Relaxed point defects in AlP (F-43m)

Each is one defect in a periodic cell, named by the atoms that it adds and removes. Nearby atoms may have rearranged, and its site needn't be the most stable one. Unless it was free, the lattice is the bulk crystal's, which may come from another functional.

Si in place of one P atom (Al64P63Si, charge -1), relaxed in r2SCAN:
128
Lattice="-10.9589 0 10.9589 0 10.9589 10.9589 -10.9589 10.9589 0" pbc="T T T"
Al -5.475 2.736 2.738
Al -0.007 2.742 2.746
Al -8.222 5.484 2.737
Al -10.96 8.234 2.741
Al -13.685 10.957 2.742
Al -8.22 10.956 2.739
P -4.113 4.112 4.11
P -6.85 6.85 4.109
P -9.581 9.572 4.128
P -12.35 12.338 4.132
Al -8.222 2.737 5.485
Al -10.962 5.48 5.483
Al -5.481 5.481 5.478
Al -8.225 8.216 5.484
Al -16.436 10.955 5.482
Al -10.961 10.957 5.466
Al -13.705 13.696 5.486
P -6.848 4.113 6.846
P -9.589 6.85 6.849
P -4.111 6.853 6.848
P -12.329 9.588 6.849
P -15.069 12.329 6.85
P -9.59 12.329 6.842
P -6.85 9.592 6.85
P -12.33 15.071 6.853
Al -10.958 2.739 8.237
Al -13.697 5.476 8.221
Al -8.223 5.485 8.215
Al -2.739 5.481 8.22
Al -16.438 8.217 8.22
Al -10.962 8.215 8.217
Al -5.481 8.224 8.22
Al -19.176 10.957 8.234
Al -13.7 10.955 8.217
Al -8.222 10.962 8.216
Al -16.432 13.697 8.213
Al -10.957 13.696 8.215
P -9.578 4.13 9.571
P -12.328 6.848 9.59
P -6.848 6.854 9.588
P -15.068 9.589 9.589
P -9.59 9.588 9.588
P -4.111 9.591 9.59
P -17.785 12.338 9.568
P -12.33 12.329 9.588
P -6.848 12.33 9.589
P -15.065 15.071 9.588
P -9.59 15.07 9.588
P -12.329 17.808 9.589
Al -13.682 2.739 10.96
Al -8.212 2.741 10.953
Al -16.436 5.48 10.956
Al -10.959 5.464 10.959
Al -19.177 8.234 10.957
Al -13.7 8.215 10.956
Al -8.222 8.215 10.962
Al -16.451 10.956 10.957
Al -10.959 10.958 10.958
Al -5.476 10.961 10.962
Al -13.703 13.696 10.961
Al -8.218 13.7 10.958
Al -16.434 16.444 10.963
Al -10.956 16.443 10.962
Al -13.703 19.174 10.964
Al -10.959 21.914 10.959
P -12.347 4.13 12.34
P -15.069 6.85 12.329
P -9.589 6.843 12.329
P -17.789 9.572 12.337
P -12.33 9.588 12.328
P -6.848 9.588 12.33
Si -20.549 12.336 12.328
P -15.076 12.328 12.328
P -9.589 12.33 12.329
P -4.102 12.329 12.329
P -17.79 15.088 12.319
P -12.33 15.07 12.328
P -6.848 15.07 12.33
P -15.069 17.809 12.329
P -9.589 17.817 12.329
P -12.348 20.531 12.321
Al -13.704 5.486 13.695
Al -16.433 8.215 13.694
Al -10.956 8.215 13.696
Al -13.702 10.962 13.696
Al -8.218 10.957 13.7
Al -16.454 13.698 13.698
Al -10.96 13.7 13.7
Al -19.178 16.423 13.699
Al -13.701 16.439 13.702
Al -16.437 19.174 13.703
P -12.33 6.854 15.07
P -15.067 9.592 15.068
P -9.588 9.588 15.07
P -17.793 12.32 15.084
P -12.329 12.33 15.07
P -6.848 12.329 15.07
P -20.558 15.088 15.087
P -15.07 15.067 15.067
P -9.588 15.07 15.07
P -17.808 17.806 15.068
P -12.328 17.808 15.068
P -15.068 20.548 15.069
Al -13.697 8.224 16.437
Al -16.435 10.966 16.442
Al -10.955 10.961 16.443
Al -19.179 13.698 16.423
Al -13.7 13.701 16.441
Al -21.914 16.444 16.443
Al -16.439 16.434 16.438
Al -19.174 19.174 16.441
Al -13.699 19.175 16.439
P -12.329 9.591 17.807
P -15.068 12.33 17.808
P -9.589 12.328 17.816
P -17.81 15.067 17.807
P -12.326 15.066 17.811
P -20.548 17.809 17.808
P -15.068 17.806 17.809
P -17.808 20.548 17.809
Al -13.702 10.965 19.175
Al -16.436 13.701 19.176
Al -19.175 16.439 19.175
Al -21.913 19.174 19.174
P -12.345 12.319 20.532
P -17.809 17.808 20.549
P -20.557 20.531 20.529
P -15.067 15.067 20.55

Si in place of one P atom (Al64P63Si, charge +1), relaxed in r2SCAN:
128
Lattice="-10.9589 0 10.9589 0 10.9589 10.9589 -10.9589 10.9589 0" pbc="T T T"
Al -5.468 8.197 2.754
Al -8.165 10.91 2.806
P -12.264 12.313 4.048
P -4.101 4.103 4.096
P -6.846 6.829 4.114
P -9.583 9.545 4.139
Al -5.486 0.011 5.473
Al -2.716 2.761 5.457
Al -10.962 5.482 5.479
Al -5.478 5.467 5.479
Al -13.696 8.236 5.478
Al -8.207 8.196 5.495
Al -2.744 8.215 5.483
Al -10.924 10.957 5.482
Al -5.464 10.954 5.497
P -4.109 6.828 6.849
P -12.328 9.61 6.845
P -15.069 12.334 6.85
P -12.316 15.062 6.843
P -6.862 4.104 6.856
P -9.598 6.85 6.853
P -6.843 9.578 6.85
P -9.576 12.333 6.853
Al -5.504 2.762 8.242
Al -13.702 5.498 8.217
Al -8.221 5.503 8.208
Al -16.44 8.236 8.223
Al -10.954 8.241 8.214
Al -5.475 8.215 8.216
Al -0.012 8.195 8.206
Al -13.692 10.971 8.228
Al -8.204 10.958 8.22
Al -2.755 10.954 8.202
Al -10.948 13.697 8.224
Al -13.7 16.425 8.219
P -9.628 4.15 9.568
P -6.85 6.847 9.589
P -12.341 6.888 9.578
P -15.076 9.611 9.592
P -9.585 9.601 9.588
P -4.109 9.578 9.584
P -12.327 12.337 9.593
P -6.842 12.336 9.584
P -15.077 15.061 9.602
P -9.583 15.068 9.587
P -12.332 17.787 9.585
P -17.872 12.315 9.652
Al -10.97 5.541 10.947
Al -2.75 8.197 10.947
Al -0.055 10.911 10.897
Al -5.478 10.958 10.946
Al -8.236 2.896 10.967
Al -16.439 5.482 10.957
Al -5.47 5.502 10.96
Al -13.705 8.242 10.964
Al -8.212 8.238 10.954
Al -16.441 10.96 10.995
Al -10.956 10.967 10.962
Al -13.696 13.697 10.971
Al -8.215 13.699 10.957
Al -10.959 16.427 10.96
Al -8.223 19.168 10.965
P -12.342 4.143 12.292
P -15.065 6.85 12.321
P -9.589 6.878 12.329
P -17.786 9.551 12.337
P -12.33 9.602 12.332
P -6.846 9.601 12.327
Si -20.544 12.208 12.326
P -15.067 12.334 12.343
P -9.589 12.335 12.329
P -4.111 12.333 12.315
P -12.332 15.069 12.335
P -6.845 15.068 12.325
P -15.072 17.809 12.339
P -9.59 17.796 12.329
P -12.35 20.508 12.322
P -17.793 15.104 12.366
Al -10.946 2.894 13.695
Al -13.707 5.501 13.698
Al -8.206 5.541 13.711
Al -10.964 8.238 13.705
Al -5.471 8.242 13.696
Al -13.7 10.959 13.713
Al -8.221 10.967 13.697
Al -2.737 10.959 13.663
Al -16.429 13.695 13.721
Al -10.961 13.699 13.702
Al -5.482 13.696 13.688
Al -13.697 16.44 13.704
Al -8.219 16.428 13.698
Al -10.953 19.168 13.696
P -12.327 6.847 15.069
P -15.069 9.579 15.074
P -9.591 9.601 15.071
P -17.777 12.323 15.102
P -12.335 12.337 15.075
P -6.851 12.337 15.066
P -20.507 15.106 15.088
P -15.069 15.081 15.077
P -9.594 15.069 15.071
P -17.795 17.846 15.082
P -12.334 17.813 15.074
P -15.059 20.57 15.067
Al -10.957 5.502 16.45
Al -8.223 8.242 16.446
Al -10.972 10.958 16.439
Al -13.704 13.705 16.445
Al -8.229 13.697 16.435
Al -16.434 16.456 16.443
Al -19.155 13.695 16.453
P -12.333 9.578 17.807
P -15.068 12.328 17.808
P -9.603 12.333 17.805
P -17.798 15.081 17.812
P -12.337 15.082 17.808
P -20.537 17.807 17.806
P -15.068 17.83 17.809
P -17.81 20.569 17.816
Al -8.255 10.959 19.179
Al -16.431 13.704 19.174
Al -10.981 13.696 19.166
Al -19.173 16.441 19.182
P -12.359 12.322 20.515
P -15.067 15.08 20.542
P -17.802 17.813 20.544
P -20.554 20.504 20.522
Al -13.708 13.693 21.897

Si in place of one P atom (Al64P63Si, atomic moments summing to 0.4 μB), relaxed in r2SCAN:
128
Lattice="-10.9589 0 10.9589 0 10.9589 10.9589 -10.9589 10.9589 0" pbc="T T T"
Al -8.219 8.217 0.002
Al -8.219 5.479 2.74
Al -2.749 5.491 2.74
Al -10.957 8.217 2.739
Al -5.466 8.198 2.745
Al -8.18 10.913 2.789
P -4.108 4.103 4.104
P -6.843 6.838 4.115
P -9.58 9.549 4.137
P -12.299 12.332 4.081
Al -2.729 2.741 5.47
Al -5.476 5.468 5.482
Al 0.001 5.492 5.491
Al -13.694 8.22 5.477
Al -8.213 8.196 5.495
Al -2.739 8.212 5.479
Al -10.941 10.952 5.47
Al -5.464 10.952 5.496
P -4.109 6.842 6.85
P -12.329 9.6 6.842
P -6.844 9.58 6.85
P -15.069 12.323 6.849
P -9.585 12.328 6.846
P -12.322 15.062 6.848
P -6.855 4.104 6.85
P -9.599 6.847 6.853
Al -5.489 2.74 8.229
Al -13.7 5.483 8.218
Al -8.218 5.492 8.207
Al -16.441 8.219 8.223
Al -10.96 8.229 8.214
Al -5.48 8.212 8.22
Al -13.693 10.958 8.226
Al -8.213 10.957 8.214
Al -2.754 10.95 8.204
Al -10.95 13.695 8.222
Al -13.702 16.426 8.217
Al -8.215 16.436 8.22
Al -10.964 19.155 8.205
P -9.609 4.143 9.562
P -6.852 6.848 9.592
P -12.337 6.869 9.582
P -15.077 9.6 9.589
P -9.587 9.594 9.587
P -4.11 9.579 9.585
P -17.837 12.331 9.619
P -12.325 12.332 9.593
P -6.845 12.326 9.588
P -15.071 15.062 9.596
P -9.586 15.07 9.592
P -12.335 17.796 9.583
Al -0.039 10.914 10.91
Al -8.227 2.845 10.958
Al -10.968 5.504 10.95
Al -5.47 5.49 10.959
Al -13.705 8.229 10.958
Al -8.219 8.224 10.96
Al -16.449 10.952 10.977
Al -10.957 10.958 10.962
Al -5.473 10.956 10.955
Al -13.696 13.695 10.968
Al -8.216 13.695 10.957
Al -10.958 16.438 10.959
Al -5.478 16.435 10.957
Al -13.711 19.157 10.953
P -12.35 4.139 12.311
P -15.065 6.847 12.32
P -9.588 6.855 12.33
P -17.786 9.554 12.34
P -12.332 9.594 12.332
P -6.846 9.593 12.327
Si -20.549 12.244 12.329
P -15.073 12.328 12.333
P -9.588 12.331 12.329
P -4.104 12.328 12.326
P -17.787 15.097 12.348
P -12.325 15.07 12.331
P -6.851 15.069 12.327
P -15.071 17.805 12.338
P -9.589 17.806 12.329
P -12.349 20.512 12.318
Al -10.95 2.846 13.699
Al -8.208 5.505 13.71
Al -10.958 8.224 13.699
Al -5.472 8.229 13.7
Al -13.704 10.957 13.705
Al -8.22 10.958 13.698
Al -2.726 10.953 13.68
Al -16.439 13.69 13.714
Al -10.961 13.695 13.702
Al -5.48 13.695 13.691
Al -13.697 16.435 13.702
P -12.326 6.848 15.066
P -15.068 9.58 15.073
P -9.59 9.593 15.071
P -17.78 12.315 15.098
P -12.33 12.326 15.072
P -6.852 12.332 15.066
P -20.526 15.102 15.095
P -15.067 15.071 15.073
P -9.591 15.07 15.066
P -17.797 17.828 15.078
P -12.328 17.806 15.068
P -15.058 20.559 15.069
Al -8.217 8.229 16.445
Al -10.963 10.956 16.445
Al -5.484 10.957 16.433
Al -19.162 13.691 16.441
Al -13.701 13.696 16.441
Al -8.227 13.695 16.437
Al -16.435 16.441 16.442
Al -10.961 16.436 16.439
P -12.332 9.579 17.807
P -15.067 12.33 17.809
P -9.592 12.328 17.812
P -17.803 15.071 17.811
P -12.333 15.071 17.807
P -20.538 17.806 17.806
P -15.068 17.816 17.809
P -17.807 20.558 17.817
Al -8.236 10.952 19.189
Al -16.434 13.696 19.177
Al -10.973 13.69 19.177
P -12.357 12.316 20.518
P -15.067 15.071 20.545
P -17.807 17.806 20.55
P -20.556 20.508 20.522
Al -13.696 13.689 21.904

Ge in place of one P atom (Al64GeP63, charge -1), relaxed in r2SCAN:
128
Lattice="-10.9589 0 10.9589 0 10.9589 10.9589 -10.9589 10.9589 0" pbc="T T T"
Al -5.475 2.737 2.738
Al -8.222 5.484 2.737
Al -10.96 8.234 2.741
Al -8.211 10.948 2.748
Al -13.685 10.958 2.742
Al -0.014 2.75 2.754
P -4.113 4.113 4.11
P -6.85 6.85 4.11
P -9.581 9.57 4.13
P -12.352 12.339 4.134
Al -8.221 2.737 5.484
Al -2.747 2.738 5.487
Al -10.962 5.481 5.483
Al -5.482 5.481 5.477
Al -13.699 8.217 5.48
Al -8.224 8.215 5.486
Al -16.436 10.955 5.482
Al -10.961 10.958 5.467
P -6.848 4.113 6.846
P -9.589 6.85 6.85
P -4.111 6.854 6.848
P -12.329 9.589 6.849
P -15.069 12.329 6.85
P -9.59 12.329 6.843
P -6.85 9.592 6.851
P -12.33 15.072 6.853
Al -10.957 2.739 8.236
Al -5.472 2.738 8.212
Al -13.697 5.477 8.221
Al -8.223 5.486 8.213
Al -2.739 5.482 8.22
Al -16.438 8.217 8.219
Al -10.962 8.215 8.217
Al -5.481 8.224 8.22
Al -19.176 10.958 8.233
Al -13.7 10.955 8.217
Al -8.222 10.962 8.216
Al -10.957 13.696 8.215
P -9.578 4.132 9.569
P -12.327 6.848 9.59
P -6.848 6.855 9.588
P -15.068 9.589 9.589
P -9.59 9.588 9.588
P -4.111 9.591 9.589
P -17.783 12.339 9.566
P -12.33 12.329 9.588
P -6.849 12.33 9.589
P -15.064 15.072 9.588
P -9.59 15.071 9.588
P -12.329 17.808 9.589
Al -8.204 2.75 10.946
Al -13.683 2.74 10.961
Al -16.435 5.481 10.956
Al -10.959 5.464 10.959
Al -19.177 8.233 10.958
Al -13.7 8.216 10.956
Al -8.222 8.215 10.962
Al -0.009 10.947 10.951
Al -16.451 10.957 10.957
Al -10.959 10.958 10.959
Al -5.476 10.961 10.962
Al -13.703 13.696 10.961
Al -8.218 13.701 10.958
Al -16.432 16.445 10.962
Al -10.956 16.443 10.962
Al -13.704 19.173 10.964
P -12.349 4.132 12.34
P -9.589 6.844 12.329
P -15.068 6.85 12.329
P -17.787 9.57 12.337
P -12.33 9.588 12.328
P -6.848 9.588 12.33
Ge -20.549 12.335 12.328
P -15.075 12.329 12.328
P -9.589 12.331 12.329
P -4.103 12.329 12.33
P -17.787 15.091 12.319
P -12.33 15.071 12.328
P -6.848 15.071 12.329
P -15.069 17.809 12.329
P -9.589 17.817 12.329
P -12.35 20.529 12.321
Al -13.705 5.487 13.695
Al -16.432 8.214 13.694
Al -10.956 8.215 13.696
Al -13.702 10.962 13.696
Al -8.218 10.958 13.7
Al -16.453 13.698 13.698
Al -10.96 13.701 13.7
Al -19.178 16.423 13.699
Al -13.701 16.44 13.702
Al -16.437 19.174 13.703
P -12.33 6.855 15.07
P -15.067 9.592 15.068
P -9.588 9.588 15.07
P -17.79 12.32 15.087
P -12.329 12.33 15.07
P -6.848 12.329 15.07
P -20.558 15.09 15.089
P -15.069 15.067 15.067
P -9.589 15.071 15.07
P -17.809 17.806 15.068
P -12.328 17.809 15.068
P -15.068 20.548 15.069
Al -13.697 8.224 16.437
Al -16.433 10.966 16.443
Al -10.956 10.961 16.442
Al -19.179 13.698 16.423
Al -13.7 13.701 16.441
Al -21.914 16.445 16.445
Al -16.439 16.435 16.438
Al -19.174 19.174 16.441
P -12.329 9.591 17.807
P -15.068 12.33 17.809
P -9.588 12.329 17.815
P -17.81 15.067 17.807
P -12.327 15.067 17.81
P -20.548 17.809 17.808
P -15.068 17.806 17.808
P -17.808 20.548 17.809
Al -13.703 10.965 19.174
Al -16.436 13.701 19.176
Al -19.175 16.44 19.175
Al -21.913 19.173 19.173
P -12.347 12.32 20.53
P -17.809 17.808 20.548
P -20.556 20.529 20.527
P -15.067 15.067 20.55

Ge in place of one P atom (Al64GeP63, charge +1), relaxed in r2SCAN:
128
Lattice="-10.9589 0 10.9589 0 10.9589 10.9589 -10.9589 10.9589 0" pbc="T T T"
Al -5.464 8.192 2.756
Al -8.144 10.887 2.829
P -12.252 12.313 4.035
P -4.099 4.103 4.095
P -6.845 6.826 4.115
P -9.583 9.539 4.144
Al -5.485 0.012 5.473
Al -2.713 2.76 5.453
Al -5.477 5.463 5.481
Al -13.696 8.238 5.477
Al -8.205 8.19 5.498
Al -2.743 8.212 5.482
Al -10.921 10.957 5.482
Al -5.46 10.951 5.5
P -4.109 6.827 6.849
P -12.328 9.614 6.842
P -15.069 12.337 6.85
P -12.315 15.061 6.84
P -6.864 4.105 6.857
P -9.599 6.851 6.853
P -6.843 9.577 6.851
P -9.575 12.334 6.853
Al -5.508 2.761 8.245
Al -13.703 5.499 8.215
Al -8.222 5.505 8.207
Al -16.441 8.238 8.223
Al -10.954 8.244 8.212
Al -5.475 8.212 8.216
Al -0.015 8.189 8.201
Al -13.693 10.972 8.227
Al -8.203 10.958 8.219
Al -2.759 10.95 8.198
Al -10.949 13.697 8.224
Al -13.702 16.42 8.216
P -9.634 4.157 9.564
P -6.85 6.847 9.59
P -12.344 6.892 9.575
P -15.078 9.614 9.592
P -9.585 9.603 9.587
P -4.11 9.577 9.583
P -12.327 12.338 9.592
P -6.841 12.337 9.584
P -15.079 15.061 9.603
P -9.583 15.068 9.587
P -12.334 17.783 9.583
P -17.885 12.315 9.664
Al -10.972 5.549 10.945
Al -2.754 8.191 10.943
Al -0.078 10.888 10.873
Al -5.478 10.957 10.945
Al -8.233 2.925 10.964
Al -16.439 5.481 10.956
Al -5.469 5.504 10.96
Al -13.707 8.245 10.964
Al -8.212 8.239 10.953
Al -16.441 10.959 10.998
Al -10.957 10.968 10.961
Al -13.696 13.698 10.97
Al -8.215 13.698 10.957
Al -10.96 16.425 10.959
Al -8.225 19.165 10.965
P -12.345 4.149 12.285
P -15.065 6.85 12.32
P -9.589 6.882 12.328
P -17.782 9.545 12.338
P -12.331 9.603 12.332
P -6.846 9.602 12.327
Ge -20.542 12.169 12.323
P -15.067 12.335 12.343
P -9.589 12.336 12.329
P -4.112 12.334 12.315
P -12.332 15.069 12.335
P -6.845 15.069 12.324
P -15.071 17.809 12.339
P -9.59 17.795 12.328
P -12.355 20.502 12.321
P -17.79 15.112 12.371
Al -10.951 2.924 13.701
Al -13.708 5.503 13.697
Al -8.205 5.55 13.711
Al -10.965 8.24 13.705
Al -5.47 8.244 13.695
Al -13.7 10.959 13.714
Al -8.22 10.968 13.697
Al -2.738 10.958 13.659
Al -16.427 13.695 13.722
Al -10.962 13.698 13.702
Al -5.482 13.697 13.689
Al -13.697 16.44 13.703
Al -8.219 16.427 13.699
Al -10.953 19.165 13.694
P -12.326 6.846 15.067
P -15.068 9.578 15.075
P -9.591 9.603 15.071
P -17.772 12.324 15.107
P -12.335 12.337 15.075
P -6.851 12.337 15.066
P -20.5 15.113 15.091
P -15.069 15.082 15.077
P -9.594 15.069 15.071
P -12.334 17.815 15.074
P -17.793 17.85 15.083
P -15.058 20.573 15.066
Al -8.223 8.244 16.447
Al -10.973 10.958 16.438
Al -13.705 13.704 16.444
Al -8.229 13.698 16.435
Al -10.962 16.441 16.437
Al -16.434 16.457 16.443
Al -10.957 5.504 16.45
Al -19.153 13.694 16.456
P -12.334 9.577 17.806
P -15.068 12.327 17.808
P -9.603 12.334 17.804
P -17.797 15.082 17.811
P -12.338 15.083 17.807
P -20.537 17.807 17.805
P -15.069 17.833 17.808
P -17.81 20.572 17.817
Al -8.257 10.959 19.178
Al -16.43 13.703 19.174
Al -10.982 13.695 19.163
Al -19.173 16.44 19.182
P -12.365 12.323 20.509
P -15.067 15.082 20.541
P -17.802 17.815 20.544
P -20.554 20.498 20.516
Al -13.711 13.692 21.895

Ge in place of one P atom (Al64GeP63, atomic moments summing to 0.5 μB), relaxed in r2SCAN:
128
Lattice="-10.9589 0 10.9589 0 10.9589 10.9589 -10.9589 10.9589 0" pbc="T T T"
Al -8.22 8.217 0.002
Al -8.219 5.479 2.74
Al -2.751 5.492 2.741
Al -10.957 8.217 2.738
Al -5.463 8.195 2.745
Al -8.166 10.9 2.801
P -4.107 4.104 4.104
P -6.843 6.838 4.115
P -9.579 9.546 4.14
P -12.298 12.334 4.081
Al -2.729 2.74 5.47
Al -5.476 5.468 5.482
Al 0.001 5.493 5.492
Al -13.694 8.22 5.477
Al -8.213 8.193 5.498
Al -2.74 8.211 5.479
Al -10.941 10.953 5.469
Al -5.461 10.952 5.498
P -4.11 6.842 6.849
P -12.33 9.601 6.841
P -6.844 9.58 6.85
P -15.069 12.324 6.849
P -9.585 12.329 6.845
P -12.322 15.063 6.848
P -6.855 4.104 6.851
P -9.6 6.847 6.854
Al -5.489 2.739 8.229
Al -13.699 5.484 8.218
Al -8.218 5.493 8.206
Al -16.442 8.22 8.223
Al -10.96 8.23 8.213
Al -5.48 8.211 8.22
Al -2.757 10.95 8.201
Al -13.694 10.959 8.225
Al -8.213 10.957 8.214
Al -10.95 13.696 8.221
Al -13.702 16.425 8.216
Al -8.215 16.436 8.22
Al -10.964 19.152 8.202
P -9.61 4.146 9.56
P -6.852 6.848 9.592
P -12.337 6.87 9.582
P -15.078 9.601 9.589
P -9.587 9.594 9.586
P -4.11 9.579 9.585
P -17.838 12.333 9.619
P -12.326 12.333 9.593
P -6.846 12.326 9.587
P -15.071 15.062 9.596
P -9.587 15.07 9.592
P -12.336 17.796 9.582
Al -10.968 5.505 10.95
Al -0.052 10.903 10.898
Al -8.221 2.857 10.952
Al -5.469 5.491 10.959
Al -13.705 8.231 10.958
Al -8.219 8.224 10.959
Al -16.45 10.953 10.978
Al -10.957 10.958 10.961
Al -5.472 10.956 10.954
Al -13.697 13.695 10.968
Al -8.216 13.695 10.957
Al -10.959 16.438 10.959
Al -5.478 16.435 10.956
Al -13.714 19.154 10.954
P -12.353 4.143 12.31
P -15.064 6.847 12.319
P -9.588 6.855 12.329
P -17.782 9.55 12.341
P -12.332 9.594 12.332
P -6.846 9.594 12.327
Ge -20.548 12.232 12.331
P -15.074 12.329 12.333
P -9.588 12.331 12.329
P -4.104 12.329 12.325
P -17.786 15.101 12.348
P -12.326 15.07 12.33
P -6.851 15.07 12.327
P -15.072 17.805 12.339
P -9.589 17.806 12.328
P -12.352 20.509 12.316
Al -10.957 2.858 13.704
Al -8.208 5.507 13.71
Al -10.958 8.224 13.699
Al -5.471 8.231 13.701
Al -13.705 10.956 13.705
Al -8.22 10.958 13.698
Al -2.726 10.954 13.68
Al -16.439 13.69 13.713
Al -10.961 13.695 13.701
Al -5.48 13.696 13.691
Al -13.698 16.435 13.702
P -12.326 6.848 15.066
P -15.069 9.58 15.073
P -9.59 9.594 15.071
P -17.776 12.315 15.101
P -12.331 12.325 15.072
P -6.852 12.333 15.066
P -20.526 15.105 15.097
P -15.068 15.071 15.073
P -9.591 15.07 15.066
P -17.797 17.83 15.078
P -12.328 17.806 15.068
P -15.057 20.56 15.069
Al -8.217 8.23 16.445
Al -10.963 10.955 16.445
Al -5.484 10.957 16.433
Al -19.163 13.691 16.441
Al -13.701 13.696 16.441
Al -8.227 13.696 16.437
Al -16.436 16.442 16.441
Al -10.962 16.436 16.439
P -12.333 9.578 17.807
P -15.068 12.332 17.809
P -9.592 12.329 17.812
P -17.803 15.071 17.811
P -12.334 15.071 17.807
P -20.537 17.805 17.805
P -15.068 17.816 17.809
P -17.808 20.56 17.818
Al -8.238 10.953 19.19
Al -16.434 13.696 19.177
Al -10.973 13.69 19.176
P -12.36 12.315 20.514
P -15.067 15.071 20.544
P -17.808 17.806 20.55
P -20.558 20.505 20.519
Al -13.697 13.69 21.904

Ge in place of one P atom (Al64GeP63, charge +2, atomic moments summing to 0.5 μB), relaxed in r2SCAN:
128
Lattice="-10.9589 0 10.9589 0 10.9589 10.9589 -10.9589 10.9589 0" pbc="T T T"
Al -8.225 8.217 0.014
Al -2.758 5.492 2.747
Al -10.943 8.217 2.735
Al -0.108 2.87 2.835
Al -5.462 8.198 2.76
Al -8.099 10.921 2.868
P -4.108 4.096 4.102
P -6.845 6.835 4.114
P -9.58 9.566 4.137
P -12.32 12.288 4.102
Al -2.745 2.757 5.486
Al -5.478 5.469 5.48
Al -0.007 5.489 5.496
Al -13.697 8.231 5.478
Al -8.2 8.197 5.5
Al -2.739 8.204 5.483
Al -5.444 10.943 5.515
Al -10.932 10.952 5.506
Al -8.199 13.692 5.517
P -6.856 4.097 6.85
P -15.068 12.312 6.85
P -12.32 15.054 6.85
P -9.596 6.846 6.851
P -4.107 6.826 6.851
P -12.328 9.593 6.852
P -6.84 9.576 6.857
P -9.578 12.328 6.862
Al -5.475 2.757 8.213
Al -13.704 5.493 8.213
Al -8.213 5.494 8.2
Al -16.441 8.232 8.221
Al -10.953 8.228 8.221
Al -5.475 8.204 8.22
Al -0.016 8.202 8.206
Al -2.771 10.945 8.186
Al -13.687 10.962 8.233
Al -8.206 10.953 8.227
Al -10.95 13.695 8.233
Al -5.481 13.7 8.22
Al -13.696 16.426 8.221
Al -8.218 16.443 8.232
P -9.624 4.124 9.568
P -6.852 6.835 9.593
P -12.335 6.864 9.583
P -15.068 9.593 9.591
P -9.587 9.591 9.59
P -4.112 9.579 9.585
P -17.817 12.289 9.596
P -12.323 12.33 9.595
P -6.847 12.331 9.588
P -15.068 15.053 9.597
P -9.585 15.068 9.592
P -12.328 17.795 9.589
Al -8.132 2.87 10.847
Al -0.12 10.939 10.832
Al -2.749 8.204 10.941
Al -5.486 10.954 10.949
Al -2.779 13.697 10.939
Al -10.962 5.522 10.955
Al -5.464 5.489 10.951
Al -13.698 8.229 10.964
Al -8.214 8.23 10.953
Al -16.415 10.953 10.986
Al -10.954 10.961 10.964
Al -13.686 13.695 10.968
Al -8.219 13.697 10.961
Al -10.957 16.43 10.961
Al -5.49 16.444 10.959
P -12.345 4.12 12.294
P -15.067 6.846 12.322
P -9.59 6.865 12.328
P -17.786 9.57 12.338
P -12.329 9.592 12.331
P -6.85 9.591 12.326
Ge -20.53 12.203 12.343
P -15.057 12.328 12.339
P -9.589 12.33 12.329
P -4.121 12.329 12.318
P -12.326 15.068 12.333
P -6.851 15.069 12.326
P -15.068 17.805 12.337
P -9.588 17.801 12.33
P -12.336 20.541 12.328
P -17.803 15.068 12.36
Al -8.219 5.52 13.698
Al -10.965 8.23 13.703
Al -5.482 8.229 13.693
Al -13.691 10.953 13.711
Al -8.223 10.961 13.694
Al -2.766 10.956 13.674
Al -16.404 13.691 13.718
Al -10.957 13.697 13.699
Al -5.491 13.696 13.692
Al -13.686 16.442 13.7
Al -8.218 16.432 13.7
P -12.325 6.834 15.065
P -15.061 9.576 15.077
P -9.592 9.591 15.067
P -17.744 12.343 15.134
P -12.33 12.331 15.07
P -6.855 12.33 15.063
P -20.515 15.07 15.077
P -15.061 15.085 15.074
P -9.592 15.069 15.067
P -17.805 17.82 15.072
P -12.327 17.822 15.068
P -15.071 20.552 15.066
Al -8.225 8.228 16.435
Al -10.969 10.954 16.43
Al -5.491 10.963 16.426
Al -13.699 13.701 16.436
Al -8.226 13.697 16.426
Al -10.958 16.445 16.428
Al -16.435 16.451 16.441
P -12.333 9.578 17.805
P -15.067 12.336 17.809
P -9.599 12.329 17.795
P -17.801 15.085 17.818
P -12.339 15.086 17.795
P -20.539 17.804 17.808
P -15.07 17.824 17.807
P -17.81 20.551 17.804
Al -8.243 10.955 19.15
Al -10.978 13.699 19.137
P -12.39 12.352 20.485
P -15.08 15.086 20.539
P -17.809 17.822 20.55
P -20.548 20.538 20.536

Ag in place of one Al atom (AgAl26P27, charge -2), relaxed in r2SCAN:
54
Lattice="-8.2192 0 8.2192 0 8.2192 8.2192 -8.2192 8.2192 0" pbc="T T T"
P -4.111 4.118 4.11
P -6.85 6.85 4.099
P -9.594 9.593 4.103
Al -5.486 5.486 5.488
Al -8.219 8.217 5.465
Al -10.956 10.958 5.484
P -6.846 4.099 6.849
P -9.59 6.851 6.85
P -12.338 9.593 6.844
P -6.85 9.59 6.85
P -9.591 12.341 6.848
P -4.099 6.849 6.851
Ag -8.222 0.051 8.214
Al -8.218 5.463 8.219
Al -10.974 8.219 8.219
Al -5.465 8.217 8.22
Al -8.218 10.974 8.219
Al -13.709 10.942 8.262
Al -10.94 13.714 8.263
P -9.589 4.102 9.592
P -12.339 6.849 9.587
P -6.85 6.85 9.59
P -15.015 9.639 9.645
P -9.588 9.59 9.588
P -4.101 9.591 9.594
P -12.327 12.33 9.583
P -6.848 12.342 9.591
P -9.627 15.03 9.63
Al -13.712 8.257 10.945
Al -16.398 10.942 10.948
Al -8.261 13.715 10.941
Al -10.944 16.395 10.946
Al -10.953 5.485 10.952
Al -8.218 8.219 10.975
Al -10.966 10.961 10.971
Al -5.483 10.957 10.954
Al -13.692 13.685 10.966
P -9.587 6.847 12.338
P -12.328 9.58 12.331
P -6.842 9.593 12.337
P -15.075 12.33 12.329
P -9.58 12.329 12.329
P -12.327 15.07 12.329
Al -10.942 8.255 13.713
Al -8.258 10.942 13.711
Al -13.687 10.962 13.69
Al -16.395 13.714 13.718
Al -10.963 13.683 13.693
Al -13.711 16.394 13.712
P -9.644 9.642 15.013
P -15.028 15.03 15.029
P -12.327 12.33 15.077
Al -10.945 10.942 16.4
Al -13.716 13.714 16.396
